Relaxed point defects in BiNb3O9 (P21/m)

Each is one defect in a periodic cell, named by the atoms that it adds and removes. Nearby atoms may have rearranged, and its site needn't be the most stable one. Unless it was free, the lattice is the bulk crystal's, which may come from another functional.

Nb in place of one O atom (Bi8Nb25O71, charge +1), loosely relaxed in r2SCAN:
104
Lattice="-0.3113 7.5318 8.2512 0.3113 7.5318 -8.2512 -10.7604 7.5318 0.0007" pbc="T T T"
O -0.607 8.01 -6.521
O -5.93 10.832 -6.479
Nb -2.343 7.49 -5.77
Nb -2.343 11.34 -5.769
Nb -7.718 11.378 -5.794
O -2.903 9.414 -5.699
O -6.984 13.181 -5.567
Nb -7.645 15.035 -5.61
Bi -10.174 16.944 -4.807
Bi -5.048 9.416 -4.647
O -3.832 7.222 -4.41
O -9.162 11.606 -4.382
O -3.833 11.605 -4.41
O -9.221 14.763 -4.35
O -1.343 7.763 -3.844
O -6.652 11.024 -3.828
O -1.344 11.066 -3.844
O -6.694 15.438 -3.848
Bi -0.071 5.69 -3.601
Bi -5.381 13.105 -3.566
O -8.779 9.415 -2.822
O -3.444 9.414 -2.821
O -8.773 16.946 -2.824
O -2.238 5.636 -2.508
Nb -2.728 7.606 -2.462
Nb -2.729 11.221 -2.462
Nb -8.126 11.27 -2.465
O -7.565 13.179 -2.518
O -2.237 13.192 -2.51
Nb -8.136 15.123 -2.4
O -4.549 7.053 -1.827
O -9.894 11.782 -1.775
O -4.548 11.777 -1.827
O -4.524 14.619 -1.79
O -9.899 14.599 -1.745
O -9.9 19.293 -1.745
O -1.739 3.29 -0.948
O -1.705 7.966 -0.948
O -1.705 10.862 -0.948
O -7.114 15.49 -0.923
O -7.115 18.404 -0.922
O -7.267 8.054 -0.833
O -7.266 10.774 -0.83
O -10.147 9.414 -0.322
O -4.889 9.415 -0.304
O -10.161 16.947 -0.194
O -4.867 16.947 -0.193
Nb -5.368 3.773 0.018
Nb -0.079 3.828 -0.019
Nb -5.34 7.526 0.027
Nb -0.005 7.586 0.025
Nb -0.007 11.248 0.025
Nb -5.341 11.311 0.029
Nb -0.078 15.004 -0.021
Nb -5.365 15.065 0.016
O -0.531 5.649 0.142
O -5.933 5.664 0.077
O -5.932 13.167 0.077
O -0.534 13.18 0.141
Nb -8.289 9.411 0.639
O -3.689 4.219 0.985
O -3.662 7.116 0.962
O -9.125 7.426 1.043
O -9.126 11.395 1.046
O -3.66 11.713 0.962
O -9.079 14.602 0.975
O -3.688 14.609 0.985
O -9.08 19.291 0.977
O -0.92 3.286 1.73
O -6.19 8.042 1.727
O -6.186 10.791 1.73
O -0.846 8.01 1.776
O -0.846 10.818 1.776
O -6.24 15.531 1.772
Nb -2.625 7.463 2.482
O -3.14 9.414 2.544
Nb -2.625 11.368 2.483
Nb -8.029 14.988 2.456
O -8.551 16.947 2.525
Nb -7.954 11.331 2.641
O -7.293 13.182 2.682
O -1.923 5.65 2.79
O -1.922 13.179 2.791
Bi -5.225 9.415 3.637
Bi -10.67 16.947 3.662
O -4.095 7.231 3.836
O -4.094 11.597 3.837
O -9.531 11.596 3.9
O -9.473 14.755 3.868
O -1.592 7.834 4.405
O -7.007 10.921 4.401
O -1.591 10.994 4.406
O -6.963 15.336 4.422
Bi -0.383 5.607 4.648
Bi -5.691 13.256 4.685
O -3.755 9.414 5.428
O -7.876 13.181 5.731
Nb -3.046 7.583 5.789
Nb -3.046 11.244 5.791
Nb -8.439 15.088 5.783
Nb -8.449 11.236 5.851
O -4.835 11.741 6.462
O -10.207 14.579 6.474
O -2.052 8.006 7.302

Nb in place of one O atom (Bi8Nb25O71, charge +3), loosely relaxed in r2SCAN:
104
Lattice="-0.3113 7.5318 8.2512 0.3113 7.5318 -8.2512 -10.7604 7.5318 0.0007" pbc="T T T"
O -8.721 14.616 -7.265
O -0.542 8.013 -6.478
O -5.9 10.844 -6.478
Nb -2.299 7.473 -5.783
Nb -2.298 11.356 -5.784
Nb -7.715 15.039 -5.786
O -2.863 9.415 -5.72
Nb -7.648 11.457 -5.73
O -6.948 13.226 -5.462
Bi -4.99 9.415 -4.696
Bi -10.43 16.945 -4.587
O -3.779 7.213 -4.41
O -9.178 11.596 -4.437
O -3.779 11.614 -4.41
O -9.152 14.761 -4.378
O -1.273 7.827 -3.877
O -6.691 10.991 -3.88
O -1.274 11.001 -3.877
O -6.659 15.384 -3.791
Bi -0.06 5.656 -3.634
Bi -5.355 13.212 -3.568
O -3.426 9.414 -2.851
O -8.866 9.413 -2.836
O -8.853 16.946 -2.697
O -2.194 5.647 -2.54
Nb -2.762 7.593 -2.476
Nb -8.124 11.22 -2.475
Nb -2.762 11.233 -2.475
O -7.6 13.187 -2.507
O -2.194 13.18 -2.54
Nb -8.114 15.082 -2.488
O -4.508 7.062 -1.792
O -9.902 11.762 -1.765
O -4.507 11.767 -1.792
O -9.95 14.608 -1.8
O -4.512 14.616 -1.796
O -9.95 19.284 -1.8
O -1.679 3.332 -0.955
O -7.102 7.97 -0.995
O -1.713 8.045 -0.998
O -1.713 10.782 -0.998
O -7.101 10.858 -0.994
O -7.273 15.608 -0.82
O -7.273 18.285 -0.819
O -4.955 16.948 -0.253
O -4.889 9.417 -0.222
Nb -0.1 7.444 -0.054
O -10.114 9.414 -0.141
Nb -0.1 11.385 -0.054
Nb -5.319 3.811 0.013
Nb -10.719 7.579 -0.012
Nb -5.403 7.554 0.009
Nb -10.719 11.249 -0.013
Nb -5.412 11.305 0.013
Nb -5.311 15.045 0.009
O -5.97 5.637 0.063
O -5.969 13.196 0.063
O -0.468 5.628 0.25
O -0.468 13.201 0.25
Nb -8.463 16.945 0.341
O -3.69 7.084 0.939
O -3.69 11.747 0.939
O -3.676 4.197 0.96
O -9.033 11.743 0.986
O -3.674 14.634 0.959
O -9.091 14.854 0.956
O -9.091 19.038 0.955
O -0.915 8.047 1.704
O -0.914 10.783 1.704
O -0.853 3.284 1.773
O -6.239 7.998 1.76
O -6.239 10.833 1.761
O -6.211 15.517 1.773
Nb -2.663 7.479 2.424
Nb -2.662 11.351 2.423
O -8.508 16.946 2.391
O -3.207 9.415 2.541
Nb -8.028 11.32 2.467
Nb -7.959 14.903 2.522
O -8.551 9.413 2.555
O -1.939 5.663 2.791
O -7.26 13.133 2.79
O -1.939 13.166 2.791
Bi -10.76 16.946 3.6
Bi -5.283 9.415 3.666
O -4.101 7.23 3.847
O -4.101 11.598 3.847
O -9.489 14.763 3.813
O -9.464 11.598 3.874
O -1.581 7.861 4.392
O -1.581 10.967 4.392
O -7.002 15.369 4.37
O -6.971 10.975 4.46
Bi -0.372 5.639 4.617
Bi -5.667 13.148 4.683
O -3.731 9.414 5.448
O -7.912 13.172 5.744
Nb -3.002 7.594 5.787
Nb -3.003 11.234 5.787
Nb -8.426 11.275 5.763
Nb -8.435 15.136 5.775
O -4.824 11.744 6.455
O -10.214 14.597 6.486
O -1.989 7.966 7.297

Nb in place of one O atom (Bi8Nb25O71, charge +5), loosely relaxed in r2SCAN:
104
Lattice="-0.3113 7.5318 8.2512 0.3113 7.5318 -8.2512 -10.7604 7.5318 0.0007" pbc="T T T"
Nb -5.072 11.297 -8.235
O -0.584 8.012 -6.521
O -5.934 10.796 -6.489
Nb -2.349 7.485 -5.805
Nb -7.707 11.28 -5.81
Nb -2.348 11.345 -5.805
O -2.869 9.415 -5.698
Nb -7.67 14.77 -5.579
O -6.855 13.096 -5.47
Bi -10.297 16.945 -4.768
Bi -4.991 9.415 -4.588
O -3.783 7.237 -4.383
O -9.154 11.627 -4.406
O -3.783 11.592 -4.384
O -9.23 14.753 -4.418
O -6.71 15.414 -3.925
O -1.268 7.841 -3.837
O -6.65 10.981 -3.839
O -1.269 10.989 -3.837
Bi -0.104 5.615 -3.603
Bi -5.327 13.099 -3.535
O -8.835 9.415 -2.856
O -8.805 16.946 -2.881
O -3.429 9.414 -2.762
O -7.587 13.19 -2.564
O -2.238 5.64 -2.518
Nb -2.643 7.623 -2.479
Nb -2.644 11.205 -2.478
Nb -8.148 11.281 -2.547
O -2.238 13.189 -2.518
Nb -8.159 15.125 -2.403
O -4.525 7.087 -1.797
O -4.525 11.741 -1.796
O -9.909 11.769 -1.775
O -4.506 14.596 -1.758
O -9.894 14.611 -1.725
O -9.894 19.281 -1.724
O -1.664 3.269 -0.969
O -7.105 15.506 -0.963
O -7.104 18.388 -0.963
O -1.665 7.943 -0.925
O -7.252 8.059 -0.914
O -7.253 10.769 -0.915
O -1.665 10.887 -0.925
O -9.912 9.414 -0.208
O -4.989 9.415 -0.202
O -4.872 16.948 -0.201
Nb -5.339 7.483 -0.072
Nb -5.344 11.359 -0.069
O -10.101 16.946 -0.106
Nb -0.053 3.853 -0.003
Nb -0.053 14.976 -0.003
Nb -5.381 15.078 0.015
O -5.984 5.656 0.104
O -5.984 13.175 0.103
Nb -10.741 15.132 0.055
Nb -10.741 18.761 0.056
O -0.473 5.632 0.229
O -0.472 13.197 0.23
Nb -8.075 9.414 0.499
O -3.689 4.224 0.967
O -3.797 7.138 1.038
O -9.014 7.484 1.032
O -9.014 11.344 1.032
O -3.798 11.692 1.038
O -9.042 14.561 0.996
O -3.689 14.607 0.967
O -9.041 19.329 0.997
O -6.581 8.146 1.571
O -6.582 10.682 1.57
O -0.896 3.285 1.73
O -0.876 7.986 1.778
O -0.877 10.843 1.779
O -6.247 15.564 1.763
Nb -8.019 15.077 2.441
Nb -2.659 7.467 2.499
Nb -2.659 11.363 2.499
O -8.611 16.945 2.505
O -3.128 9.414 2.583
Nb -7.981 11.59 2.672
O -1.95 5.648 2.816
O -1.951 13.182 2.816
O -7.165 13.262 2.78
Bi -5.289 9.415 3.654
Bi -10.763 16.945 3.695
O -9.542 11.607 3.832
O -9.465 14.732 3.845
O -4.117 7.243 3.872
O -4.118 11.586 3.872
O -7.022 10.945 4.327
O -1.596 7.822 4.413
O -1.596 11.007 4.412
O -6.961 15.379 4.412
Bi -0.414 5.682 4.648
Bi -5.64 13.262 4.713
O -3.797 9.415 5.43
O -7.899 13.171 5.687
Nb -8.459 15.079 5.703
Nb -3.059 7.596 5.827
Nb -8.47 11.234 5.849
Nb -3.06 11.232 5.827
O -4.817 11.765 6.493
O -10.22 14.592 6.477
O -1.975 8.027 7.282

Nb in place of one O atom (Bi8Nb25O71, charge +7), loosely relaxed in r2SCAN:
104
Lattice="-0.3113 7.5318 8.2512 0.3113 7.5318 -8.2512 -10.7604 7.5318 0.0007" pbc="T T T"
O -8.768 14.548 -7.266
O -6.118 10.803 -6.657
O -0.566 8.025 -6.488
Nb -2.306 7.478 -5.752
Nb -2.306 11.352 -5.752
Nb -7.716 15.052 -5.83
O -2.876 9.414 -5.677
Nb -7.773 11.478 -5.584
O -6.978 13.2 -5.509
Bi -4.924 9.415 -4.579
O -9.289 11.648 -4.455
Bi -10.393 16.947 -4.54
O -3.808 7.256 -4.389
O -3.808 11.573 -4.389
O -9.175 14.765 -4.394
O -6.726 11.055 -3.908
O -6.662 15.376 -3.873
O -1.293 7.824 -3.847
O -1.294 11.005 -3.847
Bi -0.108 5.709 -3.61
Bi -5.362 13.193 -3.621
O -8.818 9.415 -2.874
O -3.455 9.415 -2.804
O -8.856 16.947 -2.766
O -7.613 13.177 -2.551
Nb -8.125 15.072 -2.563
O -2.229 5.652 -2.521
O -2.229 13.178 -2.521
Nb -2.731 7.59 -2.412
Nb -8.166 11.227 -2.406
Nb -2.731 11.238 -2.412
O -4.515 7.068 -1.782
O -4.514 11.762 -1.781
O -4.502 14.602 -1.834
O -9.906 11.771 -1.722
O -9.902 14.624 -1.719
O -9.902 19.269 -1.719
O -1.657 3.325 -0.969
O -7.106 7.986 -0.97
O -1.598 8.027 -0.981
O -7.105 10.845 -0.971
O -1.599 10.801 -0.981
O -7.204 15.556 -0.942
O -7.205 18.337 -0.942
O -4.829 9.416 -0.202
Nb -5.246 3.94 -0.087
O -10.049 9.414 -0.141
Nb -5.244 14.892 -0.088
O -5.312 16.946 -0.123
Nb -0.062 7.314 0.019
Nb -10.738 7.64 0.025
Nb -5.385 7.574 -0.01
Nb -10.738 11.187 0.024
Nb -5.386 11.262 -0.01
Nb -0.062 11.514 0.019
O -5.992 5.646 0.104
O -5.993 13.186 0.104
O -0.564 5.611 0.288
O -0.564 13.217 0.288
Nb -7.483 16.946 0.534
O -3.694 7.062 0.919
O -3.694 11.769 0.92
O -9.045 15.367 0.864
O -9.044 18.526 0.864
O -3.679 4.173 0.967
O -9.08 11.811 0.985
O -3.679 14.656 0.967
O -6.429 15.557 1.595
O -6.256 8.006 1.739
O -0.895 8.02 1.718
O -6.256 10.823 1.738
O -0.896 10.808 1.718
O -0.877 3.272 1.763
Nb -2.688 7.475 2.409
Nb -8.027 11.308 2.421
Nb -2.688 11.356 2.41
O -8.594 9.414 2.503
O -3.171 9.415 2.523
O -8.291 16.946 2.59
O -7.291 13.161 2.743
Nb -8.085 14.883 2.668
O -1.949 5.652 2.816
O -1.949 13.178 2.817
Bi -10.793 16.947 3.513
Bi -5.317 9.415 3.655
O -4.083 7.233 3.837
O -4.083 11.596 3.838
O -9.601 14.713 3.797
O -9.487 11.597 3.858
O -7.037 15.306 4.344
O -1.569 7.872 4.386
O -6.974 10.985 4.379
O -1.569 10.958 4.386
Bi -0.419 5.588 4.641
Bi -5.673 13.169 4.631
O -3.76 9.415 5.486
Nb -2.96 7.62 5.741
Nb -2.961 11.209 5.741
Nb -8.436 11.29 5.688
O -7.924 13.185 5.701
Nb -8.477 15.133 5.847
O -4.814 11.759 6.418
O -10.217 14.588 6.529
O -1.968 7.972 7.282

Nb in place of one O atom (Bi8Nb25O71, charge +4, atomic moments summing to 0.9 μB), loosely relaxed in r2SCAN:
104
Lattice="-0.3113 7.5318 8.2512 0.3113 7.5318 -8.2512 -10.7604 7.5318 0.0007" pbc="T T T"
O -8.736 14.573 -7.266
O -0.547 7.999 -6.488
O -5.94 10.843 -6.505
Nb -2.316 7.449 -5.779
Nb -2.314 11.337 -5.78
Nb -7.704 15.044 -5.809
O -2.858 9.405 -5.719
Nb -7.66 11.476 -5.679
O -6.951 13.224 -5.456
Bi -4.998 9.412 -4.698
Bi -10.422 16.926 -4.54
O -3.779 7.212 -4.405
O -9.186 11.61 -4.436
O -3.785 11.594 -4.4
O -9.147 14.758 -4.379
O -1.274 7.818 -3.867
O -6.703 10.977 -3.896
O -1.278 10.997 -3.863
O -6.653 15.38 -3.823
Bi -0.077 5.636 -3.617
Bi -5.338 13.213 -3.557
O -8.854 9.403 -2.851
O -3.442 9.403 -2.846
O -8.847 16.94 -2.734
O -2.207 5.642 -2.532
Nb -2.74 7.589 -2.465
Nb -8.137 11.2 -2.451
Nb -2.762 11.21 -2.458
O -7.585 13.173 -2.517
O -2.209 13.169 -2.535
Nb -8.105 15.057 -2.516
O -4.503 7.066 -1.783
O -4.504 11.777 -1.779
O -9.919 14.609 -1.767
O -4.519 14.612 -1.797
O -9.925 19.265 -1.771
O -9.892 11.759 -1.75
O -1.67 3.324 -0.953
O -7.098 7.981 -1.003
O -1.664 8.054 -1.008
O -7.084 10.844 -0.993
O -1.678 10.763 -1.001
O -7.245 15.626 -0.87
O -7.237 18.285 -0.858
O -10.1 9.405 -0.154
O -4.828 9.445 -0.218
O -4.886 16.963 -0.235
Nb -5.368 3.951 0.035
Nb -0.1 7.39 -0.026
Nb -10.729 7.585 0.02
Nb -5.355 7.707 -0.029
Nb -10.726 11.215 0.011
Nb -0.1 11.409 -0.036
Nb -5.445 11.465 0.025
Nb -5.279 15.186 -0.018
O -6.006 5.662 0.085
O -6.01 13.215 0.081
O -0.547 5.619 0.218
O -0.53 13.19 0.23
Nb -8.38 16.954 0.337
O -3.703 7.081 0.943
O -9.063 14.939 0.926
O -9.063 18.968 0.933
O -3.692 4.221 0.98
O -9.056 11.783 0.986
O -3.697 11.755 0.954
O -3.687 14.634 0.964
O -6.254 8.021 1.747
O -0.907 8.019 1.714
O -6.256 10.831 1.747
O -0.905 10.786 1.715
O -6.259 15.519 1.736
O -0.857 3.283 1.762
Nb -2.675 7.452 2.424
Nb -8.038 11.296 2.449
Nb -2.667 11.336 2.431
O -8.494 16.944 2.376
O -8.583 9.407 2.532
O -3.188 9.404 2.542
Nb -7.956 14.869 2.567
O -1.937 5.646 2.8
O -7.269 13.12 2.796
O -1.934 13.159 2.8
Bi -10.774 16.929 3.571
Bi -5.291 9.41 3.651
O -4.096 7.22 3.85
O -9.495 14.736 3.805
O -9.464 11.592 3.872
O -4.096 11.591 3.855
O -7.017 15.369 4.347
O -1.575 7.847 4.396
O -6.966 10.965 4.429
O -1.579 10.966 4.401
Bi -0.394 5.618 4.626
Bi -5.65 13.139 4.698
O -3.731 9.402 5.449
Nb -8.415 11.27 5.735
O -7.899 13.166 5.728
Nb -2.994 7.585 5.785
Nb -3.015 11.215 5.797
Nb -8.458 15.118 5.795
O -4.83 11.749 6.46
O -10.208 14.583 6.501
O -1.976 7.958 7.294

Nb in place of one O atom (Bi8Nb25O71, charge +6, atomic moments summing to 0.8 μB), loosely relaxed in r2SCAN:
104
Lattice="-0.3113 7.5318 8.2512 0.3113 7.5318 -8.2512 -10.7604 7.5318 0.0007" pbc="T T T"
O -0.619 8.026 -6.524
O -5.937 10.786 -6.501
Nb -2.382 7.473 -5.835
Nb -7.701 11.256 -5.816
Nb -2.38 11.351 -5.833
O -2.881 9.413 -5.705
Nb -7.64 14.716 -5.566
O -6.824 13.067 -5.471
Bi -10.506 16.943 -4.677
Bi -4.983 9.413 -4.57
O -3.769 7.24 -4.37
O -9.154 11.631 -4.415
O -3.769 11.586 -4.37
O -9.209 14.747 -4.421
O -6.714 15.422 -3.951
O -1.245 7.897 -3.833
O -1.246 10.928 -3.831
O -6.649 10.975 -3.847
Bi -0.088 5.598 -3.608
Bi -5.311 13.096 -3.522
O -8.828 9.413 -2.872
O -8.852 16.944 -2.883
O -3.422 9.412 -2.74
Nb -8.153 11.286 -2.563
O -7.59 13.194 -2.585
O -2.229 5.651 -2.529
Nb -2.639 7.618 -2.46
Nb -2.642 11.206 -2.458
O -2.229 13.174 -2.529
Nb -8.187 15.125 -2.426
O -4.509 7.092 -1.784
O -4.51 11.736 -1.783
O -9.911 11.77 -1.78
O -4.5 14.588 -1.761
O -9.902 14.606 -1.727
O -9.901 19.282 -1.726
O -1.661 3.273 -0.962
O -7.108 15.508 -0.994
O -7.105 18.383 -0.994
O -1.66 7.932 -0.916
O -7.251 8.041 -0.928
O -7.249 10.788 -0.927
O -1.661 10.895 -0.915
O -9.881 9.414 -0.265
O -5.042 9.415 -0.179
O -4.877 16.954 -0.213
Nb -5.326 7.489 -0.067
Nb -5.345 11.396 -0.06
O -10.105 16.946 -0.1
Nb -0.041 3.825 0.006
Nb -0.04 15.003 0.006
Nb -5.399 15.114 -0.013
Nb -5.418 18.849 -0.004
O -6.005 5.664 0.106
O -6.005 13.176 0.105
Nb -10.727 15.123 0.069
Nb -10.728 18.768 0.07
O -0.425 5.613 0.246
O -0.424 13.214 0.245
Nb -8.018 9.415 0.447
O -3.71 4.234 0.947
O -3.712 14.595 0.945
O -3.797 7.136 1.044
O -3.799 11.692 1.045
O -9.019 14.555 0.989
O -9.019 19.335 0.991
O -9.038 7.585 1.105
O -9.038 11.245 1.104
O -6.603 8.152 1.583
O -6.601 10.678 1.581
O -0.929 3.268 1.728
O -0.87 7.973 1.782
O -0.871 10.853 1.783
O -6.249 15.577 1.752
Nb -8.011 15.1 2.433
Nb -2.651 7.457 2.504
Nb -2.653 11.367 2.504
O -8.635 16.944 2.495
O -3.115 9.412 2.589
Nb -7.953 11.641 2.687
O -1.96 5.635 2.819
O -1.962 13.19 2.818
O -7.135 13.289 2.78
Bi -5.255 9.413 3.654
Bi -10.769 16.944 3.706
O -9.521 11.61 3.831
O -9.464 14.726 3.835
O -4.114 7.243 3.876
O -4.115 11.582 3.877
O -7.025 10.933 4.3
O -1.589 7.81 4.416
O -1.59 11.016 4.416
O -6.961 15.382 4.405
Bi -0.398 5.694 4.645
Bi -5.623 13.264 4.727
O -3.776 9.413 5.437
O -7.901 13.163 5.667
Nb -8.464 15.069 5.688
Nb -3.051 7.591 5.834
Nb -8.498 11.228 5.826
Nb -3.053 11.233 5.835
O -4.811 11.775 6.492
O -10.223 14.588 6.471
O -1.972 8.023 7.289

Nb in place of one Bi atom (Bi7Nb25O72, charge +2), loosely relaxed in r2SCAN:
104
Lattice="-0.3113 7.5318 8.2512 0.3113 7.5318 -8.2512 -10.7604 7.5318 0.0007" pbc="T T T"
O -8.763 14.604 -7.308
O -5.945 10.861 -6.492
O -0.445 8.145 -6.296
Nb -2.277 7.476 -5.828
O -2.903 9.397 -5.787
Nb -7.749 11.317 -5.808
Nb -2.286 11.288 -5.816
Nb -7.765 14.984 -5.806
O -7.106 13.193 -5.421
Bi -4.971 9.383 -4.67
Nb -10.448 16.939 -4.715
O -3.688 7.24 -4.419
O -9.197 11.577 -4.41
O -3.677 11.554 -4.396
O -9.312 14.87 -4.435
O -1.115 8.041 -3.859
O -1.098 10.741 -3.877
O -6.659 10.987 -3.853
O -6.725 15.38 -3.88
Bi -0.026 5.647 -3.661
Bi -5.467 13.238 -3.608
O -9.091 16.929 -2.964
O -8.827 9.393 -2.804
O -3.452 9.394 -2.836
O -2.186 5.663 -2.583
O -2.176 13.125 -2.591
O -7.66 13.203 -2.595
Nb -2.702 7.572 -2.483
Nb -8.09 11.193 -2.5
Nb -2.762 11.198 -2.459
Nb -8.18 15.116 -2.47
O -4.464 7.094 -1.759
O -9.897 11.763 -1.754
O -4.524 14.572 -1.796
O -4.467 11.747 -1.735
O -9.915 14.578 -1.734
O -9.915 19.322 -1.733
O -7.064 7.931 -1.018
O -1.71 7.959 -0.972
O -7.058 10.877 -1.005
O -1.696 10.861 -0.982
O -7.096 15.526 -1.037
O -7.093 18.384 -1.008
O -1.72 3.332 -0.914
O -10.219 9.436 -0.161
O -4.836 16.969 -0.191
Nb -10.676 7.67 -0.086
O -4.819 9.445 -0.147
O -10.213 16.971 -0.128
Nb -5.415 3.934 0.03
Nb -5.341 7.696 -0.025
Nb -10.757 11.464 -0.04
Nb -0.08 11.483 0.03
Nb -10.741 15.222 -0.005
Nb -5.33 15.215 -0.034
Nb -5.443 11.458 0.051
O -5.966 5.674 0.158
O -5.98 13.206 0.152
O -0.601 5.639 0.25
O -0.615 13.236 0.261
O -9.046 11.724 0.948
O -3.66 4.189 0.966
O -3.729 7.085 1.008
O -3.72 11.741 1.024
O -9.068 14.612 0.952
O -3.659 14.644 0.951
O -9.074 19.262 0.963
O -6.356 8.053 1.744
O -6.255 15.495 1.747
O -0.894 7.992 1.787
O -6.339 10.796 1.76
O -0.896 10.84 1.776
O -0.755 3.175 1.93
Nb -8.032 14.972 2.427
Nb -2.648 7.426 2.469
Nb -8.089 11.313 2.466
Nb -2.656 11.329 2.487
O -8.566 16.924 2.535
O -8.919 9.398 2.552
O -3.175 9.396 2.565
O -1.924 5.603 2.833
O -7.435 13.122 2.844
O -1.922 13.188 2.833
Bi -5.296 9.375 3.643
Bi -10.704 16.902 3.62
O -9.639 11.446 3.817
O -9.509 14.76 3.827
O -4.139 7.216 3.852
O -4.143 11.581 3.868
O -1.609 7.817 4.414
O -7.053 10.933 4.395
O -1.613 10.983 4.425
O -6.965 15.346 4.382
Bi -0.343 5.581 4.592
Bi -5.736 13.071 4.664
O -3.735 9.389 5.467
O -7.989 13.118 5.65
Nb -8.384 15.081 5.731
Nb -3.01 7.54 5.799
Nb -8.497 11.167 5.802
Nb -3.026 11.205 5.816
O -4.831 11.788 6.46
O -10.214 14.625 6.483
O -2.04 7.933 7.33

Bi in place of one O atom (Bi9Nb24O71, charge +1), loosely relaxed in r2SCAN:
104
Lattice="-0.3113 7.5318 8.2512 0.3113 7.5318 -8.2512 -10.7604 7.5318 0.0007" pbc="T T T"
O -8.754 14.732 -7.222
O -0.577 7.976 -6.478
O -5.936 10.769 -6.491
Nb -2.337 7.456 -5.775
Nb -7.75 11.107 -5.79
O -2.855 9.401 -5.666
Nb -2.316 11.322 -5.733
Nb -7.68 14.614 -5.649
O -6.859 12.979 -5.41
Bi -10.108 16.934 -4.885
Bi -4.99 9.369 -4.59
O -3.8 7.231 -4.376
O -9.156 11.583 -4.411
O -3.814 11.577 -4.364
O -9.197 14.71 -4.414
O -6.718 15.359 -3.93
O -1.266 7.777 -3.826
O -6.677 10.898 -3.846
O -1.304 11.047 -3.798
Bi -0.134 5.601 -3.598
Bi -5.332 13.11 -3.519
O -8.749 16.948 -2.91
O -3.431 9.398 -2.759
O -8.834 9.4 -2.736
O -7.61 13.188 -2.574
O -2.225 5.619 -2.51
Nb -8.136 11.257 -2.54
O -2.267 13.189 -2.481
Nb -2.596 7.609 -2.442
Nb -2.691 11.201 -2.428
Nb -8.144 15.114 -2.425
O -9.931 11.747 -1.777
O -4.448 7.112 -1.718
O -4.51 11.757 -1.749
O -9.887 14.607 -1.735
O -4.543 14.603 -1.75
O -9.872 19.277 -1.713
O -1.746 3.282 -0.957
O -7.082 7.903 -0.972
O -7.08 10.921 -1.015
O -7.074 15.546 -0.998
O -7.047 18.391 -0.974
O -1.642 7.973 -0.92
O -1.679 10.861 -0.913
O -4.762 16.996 -0.175
Nb -5.259 7.616 -0.054
O -10.253 9.414 -0.134
O -4.943 9.433 -0.067
O -10.162 16.953 -0.132
Nb -0.112 3.845 -0.043
Nb -5.395 11.537 0.026
Nb -0.114 14.974 -0.014
Nb -10.724 18.769 0.045
Nb -5.396 3.917 0.087
O -6.01 13.25 0.122
Nb -10.678 15.073 0.098
Nb -5.373 15.279 0.062
O -5.975 5.67 0.213
O -0.582 5.654 0.202
O -0.566 13.163 0.213
Bi -8.137 9.469 0.643
O -9.049 11.639 0.93
O -9.01 14.593 0.932
O -3.676 4.221 1.038
O -3.711 7.079 1.037
O -3.709 11.752 1.015
O -3.694 14.626 0.995
O -9.036 19.278 1.01
O -6.423 10.879 1.701
O -0.878 3.318 1.767
O -6.428 8.029 1.759
O -0.847 7.982 1.828
O -0.865 10.814 1.805
O -6.251 15.594 1.752
Nb -2.665 7.457 2.53
Nb -2.647 11.31 2.489
Nb -7.989 14.81 2.537
O -8.646 16.835 2.509
O -3.178 9.403 2.552
Nb -8.11 11.909 2.595
O -1.927 5.644 2.846
O -1.956 13.157 2.832
O -6.726 13.278 2.782
Bi -5.538 9.5 3.48
Bi -10.753 16.872 3.682
O -4.105 7.167 3.877
O -4.129 11.611 3.867
O -9.559 11.698 3.878
O -9.491 14.723 3.914
O -7.05 11.046 4.311
O -1.61 7.838 4.433
O -1.61 10.982 4.413
O -6.977 15.367 4.424
Bi -0.448 5.632 4.712
Bi -5.593 13.224 4.725
O -3.808 9.407 5.407
O -7.909 13.155 5.684
Nb -3.13 7.593 5.811
Nb -8.421 11.226 5.833
Nb -3.105 11.179 5.793
Nb -8.442 15.069 5.757
O -10.213 14.596 6.537
O -4.799 11.766 6.55
O -2.06 7.979 7.301
